Relaxed structures: I41/amd YSi2(001) on Cmc21 ZrGeTe4(010)

9 cells of YSi2(001) on 3 of ZrGeTe4(010), with [010] along [10-1]; the film is strained by −0.5% and −5.0% in the plane and +3.6% along its normal. The learned potential PET-MAD placed the film on the substrate, for up to three pairs of terminations. DFT then relaxed up to 6 Å on each side of the interface, with the rest of the substrate held and the rest of the film rigid, and the same atoms of each slab alone.

The interface (18 Ge, 72 Si, 72 Te, 36 Y and 18 Zr atoms), relaxed in r2SCAN+rVV10:
216
Lattice="3.9951 11.0912 0 -11.9854 0 0 0 0 53.76" pbc="T T F"
Te -7.984 10.726 7.459
Te -3.989 10.726 7.459
Te 0.006 10.726 7.459
Te -7.988 2.08 8.697
Te -3.993 2.08 8.697
Te 0.002 2.08 8.697
Te -5.997 8.044 9.054
Te -2.002 8.044 9.054
Te 1.993 8.044 9.054
Zr -9.986 0.023 9.58
Zr -5.991 0.023 9.58
Zr -1.996 0.023 9.58
Te -9.989 4.697 10.699
Te -5.994 4.697 10.699
Te -1.999 4.697 10.699
Ge -7.992 7.691 10.815
Ge -3.997 7.691 10.815
Ge -0.002 7.691 10.815
Ge -9.988 2.131 11.499
Ge -5.993 2.131 11.499
Ge -1.998 2.131 11.499
Te -7.987 10.258 11.617
Te -3.992 10.258 11.617
Te 0.003 10.258 11.617
Zr -7.99 5.552 12.725
Zr -3.995 5.552 12.725
Zr 0 5.552 12.725
Te -7.99 2.52 13.243
Te -3.995 2.52 13.243
Te 0 2.52 13.243
Te -5.993 7.613 13.575
Te -1.998 7.613 13.575
Te 1.998 7.613 13.575
Te -9.988 5.219 14.908
Te -5.993 5.219 14.908
Te -1.998 5.219 14.908
Te -5.993 10.764 15.501
Te -1.998 10.764 15.501
Te 1.998 10.764 15.501
Te -9.988 2.068 16.834
Te -5.993 2.068 16.834
Te -1.998 2.068 16.834
Te -7.99 8.065 17.167
Te -3.995 8.065 17.167
Te 0 8.065 17.167
Zr -7.99 0.006 17.685
Zr -3.995 0.006 17.685
Zr 0 0.006 17.685
Te -7.99 4.695 18.818
Te -3.995 4.695 18.818
Te 0 4.695 18.818
Ge -5.993 7.665 18.917
Ge -1.998 7.665 18.917
Ge 1.998 7.665 18.917
Ge -7.99 2.119 19.62
Ge -3.995 2.119 19.62
Ge 0 2.119 19.62
Te -5.993 10.241 19.719
Te -1.998 10.241 19.719
Te 1.998 10.241 19.719
Zr -5.993 5.552 20.852
Zr -1.998 5.552 20.852
Zr 1.998 5.552 20.852
Te -9.988 2.52 21.37
Te -5.993 2.52 21.37
Te -1.998 2.52 21.37
Te -7.99 7.613 21.703
Te -3.995 7.613 21.703
Te 0 7.613 21.703
Te -7.99 5.219 23.036
Te -3.995 5.219 23.036
Te 0 5.219 23.036
Te -7.99 10.764 23.629
Te -3.995 10.764 23.629
Te 0 10.764 23.629
Te -7.99 2.068 24.962
Te -3.995 2.068 24.962
Te 0 2.068 24.962
Te -5.993 8.065 25.294
Te -1.998 8.065 25.294
Te 1.998 8.065 25.294
Zr -5.994 11.086 25.799
Zr -1.987 11.084 25.801
Zr 1.995 11.088 25.795
Te -9.908 4.698 26.894
Te -5.927 4.67 26.96
Te -2.036 4.715 26.971
Ge 0.003 7.693 27.014
Ge -7.952 7.699 27.076
Ge -4.037 7.679 27.104
Ge -9.986 2.124 27.689
Ge -5.943 2.092 27.749
Ge -1.997 2.133 27.723
Te 0.015 10.248 27.839
Te -7.999 10.269 27.832
Te -3.985 10.264 27.823
Zr 0.052 5.549 28.87
Zr -7.912 5.528 28.966
Zr -4.043 5.544 29.067
Te -7.993 2.433 29.474
Te 0.019 2.485 29.468
Te -3.965 2.46 29.562
Te -5.981 7.65 29.605
Te -2.037 7.663 29.646
Te 2.016 7.565 29.811
Te -9.935 4.966 30.996
Te -6.041 4.607 31.216
Te -1.735 5.287 31.168
Si -8.833 2.271 32.945
Si -7.553 6.086 32.933
Si -5.255 1.065 33.027
Si -0.414 3.427 32.985
Si 0.908 7.273 33.049
Si -2.621 8.451 33.005
Si -6.152 9.657 32.991
Si 2.23 10.927 33.037
Si -3.917 4.732 33.145
Y -9.957 4.772 34.071
Y -11.276 1.039 34.17
Y -6.395 3.513 34.153
Y -1.523 5.997 34.204
Y -5.047 7.216 34.245
Y -8.608 8.467 34.188
Y -0.188 9.69 34.225
Y -3.732 10.926 34.158
Y -2.854 2.29 34.276
Si -5.308 1.048 35.341
Si -8.848 2.304 35.285
Si -0.399 3.534 35.303
Si -7.503 5.955 35.272
Si -2.619 8.469 35.336
Si -6.162 9.693 35.308
Si 2.263 10.918 35.346
Si -3.966 4.749 35.444
Si 0.938 7.222 35.369
Si -3.515 0.448 36.691
Si -7.08 1.695 36.671
Si -10.614 2.926 36.658
Si -2.147 4.144 36.716
Si -5.77 5.382 36.706
Si -9.245 6.596 36.674
Si -0.854 7.84 36.699
Si -4.401 9.078 36.679
Si -7.932 10.304 36.676
Y -9.508 0.458 37.861
Y -1.059 1.679 37.875
Y -4.626 2.917 37.9
Y -8.184 4.144 37.865
Y 0.28 5.379 37.884
Y -3.289 6.61 37.898
Y -6.839 7.847 37.878
Y 1.609 9.074 37.88
Y -1.961 10.314 37.876
Si -3.508 0.451 39.081
Si -7.059 1.684 39.081
Si -10.61 2.916 39.081
Si -2.176 4.148 39.081
Si -5.728 5.381 39.081
Si -9.279 6.613 39.081
Si -0.844 7.846 39.081
Si -4.396 9.078 39.081
Si -7.947 10.31 39.081
Si -11.273 1.068 40.358
Si -2.839 2.3 40.358
Si -6.39 3.533 40.358
Si -9.942 4.765 40.358
Si -1.507 5.997 40.358
Si -5.059 7.23 40.358
Si -8.61 8.462 40.358
Si -0.176 9.694 40.358
Si -3.727 10.927 40.358
Y -5.281 1.067 41.529
Y -8.832 2.3 41.529
Y -0.398 3.532 41.529
Y -3.949 4.765 41.529
Y -7.5 5.997 41.529
Y 0.934 7.229 41.529
Y -2.617 8.462 41.529
Y -6.168 9.694 41.529
Y 2.266 10.926 41.529
Si -11.276 1.068 42.714
Si -2.842 2.3 42.714
Si -6.393 3.532 42.714
Si -9.944 4.765 42.714
Si -1.51 5.997 42.714
Si -5.061 7.229 42.714
Si -8.613 8.462 42.714
Si -0.178 9.694 42.714
Si -3.73 10.927 42.714
Si -9.501 0.454 44.06
Si -1.067 1.687 44.06
Si -4.618 2.919 44.06
Si -8.169 4.151 44.06
Si 0.265 5.384 44.06
Si -3.286 6.616 44.06
Si -6.837 7.848 44.06
Si 1.597 9.081 44.06
Si -1.954 10.313 44.06
Y -3.51 0.453 45.212
Y -7.061 1.685 45.212
Y -10.613 2.917 45.212
Y -2.178 4.15 45.212
Y -5.73 5.382 45.212
Y -9.281 6.614 45.212
Y -0.847 7.847 45.212
Y -4.398 9.079 45.212
Y -7.949 10.312 45.212
Si -9.507 0.451 46.369
Si -1.073 1.684 46.369
Si -4.624 2.916 46.369
Si -8.175 4.149 46.369
Si 0.259 5.381 46.369
Si -3.292 6.613 46.369
Si -6.843 7.846 46.369
Si 1.591 9.078 46.369
Si -1.961 10.31 46.369

The strained slab of I41/amd YSi2(001) alone (72 Si and 36 Y atoms), relaxed in r2SCAN+rVV10:
108
Lattice="3.9951 11.0912 0 -11.9854 0 0 0 0 26.88" pbc="T T F"
Si -5.274 1.071 6.773
Si -8.826 2.303 6.774
Si -0.391 3.534 6.774
Si -3.943 4.767 6.773
Si -7.495 5.999 6.773
Si 0.941 7.231 6.773
Si -2.611 8.464 6.773
Si -6.163 9.697 6.773
Si 2.273 10.929 6.774
Y -11.266 1.07 7.943
Y -2.832 2.302 7.941
Y -6.383 3.535 7.941
Y -9.934 4.767 7.942
Y -1.5 5.999 7.94
Y -5.052 7.232 7.939
Y -8.603 8.464 7.941
Y -0.169 9.697 7.939
Y -3.72 10.929 7.94
Si -5.273 1.07 9.071
Si -8.824 2.302 9.071
Si -0.39 3.535 9.071
Si -3.941 4.768 9.071
Si -7.492 6 9.071
Si 0.942 7.232 9.071
Si -2.609 8.464 9.07
Si -6.16 9.696 9.071
Si 2.273 10.929 9.071
Si -3.497 0.453 10.414
Si -7.048 1.685 10.414
Si -10.6 2.918 10.414
Si -2.166 4.15 10.414
Si -5.716 5.383 10.414
Si -9.268 6.615 10.414
Si -0.834 7.847 10.414
Si -4.385 9.079 10.414
Si -7.936 10.312 10.414
Y -9.489 0.453 11.597
Y -1.055 1.685 11.597
Y -4.606 2.918 11.597
Y -8.157 4.15 11.597
Y 0.277 5.383 11.597
Y -3.274 6.615 11.597
Y -6.825 7.847 11.597
Y 1.609 9.079 11.597
Y -1.942 10.312 11.597
Si -3.496 0.454 12.798
Si -7.047 1.686 12.798
Si -10.598 2.918 12.798
Si -2.164 4.151 12.798
Si -5.715 5.383 12.798
Si -9.267 6.615 12.798
Si -0.832 7.848 12.798
Si -4.384 9.08 12.798
Si -7.935 10.312 12.798
Si -11.261 1.07 14.075
Si -2.827 2.302 14.075
Si -6.378 3.535 14.075
Si -9.93 4.767 14.075
Si -1.495 5.999 14.075
Si -5.046 7.232 14.075
Si -8.598 8.464 14.075
Si -0.164 9.696 14.075
Si -3.715 10.929 14.075
Y -5.269 1.07 15.246
Y -8.82 2.302 15.246
Y -0.386 3.534 15.246
Y -3.937 4.767 15.246
Y -7.488 5.999 15.246
Y 0.946 7.231 15.246
Y -2.605 8.464 15.246
Y -6.156 9.696 15.246
Y 2.278 10.928 15.246
Si -11.264 1.07 16.431
Si -2.83 2.302 16.431
Si -6.381 3.534 16.431
Si -9.932 4.767 16.431
Si -1.498 5.999 16.431
Si -5.049 7.231 16.431
Si -8.6 8.464 16.431
Si -0.166 9.696 16.431
Si -3.717 10.929 16.431
Si -9.488 0.456 17.777
Si -1.054 1.689 17.777
Si -4.605 2.921 17.777
Si -8.157 4.153 17.777
Si 0.277 5.386 17.777
Si -3.274 6.618 17.777
Si -6.825 7.85 17.777
Si 1.609 9.083 17.777
Si -1.942 10.315 17.777
Y -3.498 0.455 18.93
Y -7.049 1.687 18.93
Y -10.6 2.92 18.93
Y -2.166 4.152 18.93
Y -5.717 5.384 18.93
Y -9.269 6.617 18.93
Y -0.834 7.849 18.93
Y -4.386 9.081 18.93
Y -7.937 10.314 18.93
Si -9.495 0.454 20.086
Si -1.061 1.686 20.086
Si -4.612 2.918 20.086
Si -8.163 4.151 20.086
Si 0.271 5.383 20.086
Si -3.28 6.615 20.086
Si -6.831 7.848 20.086
Si 1.603 9.08 20.086
Si -1.948 10.312 20.086
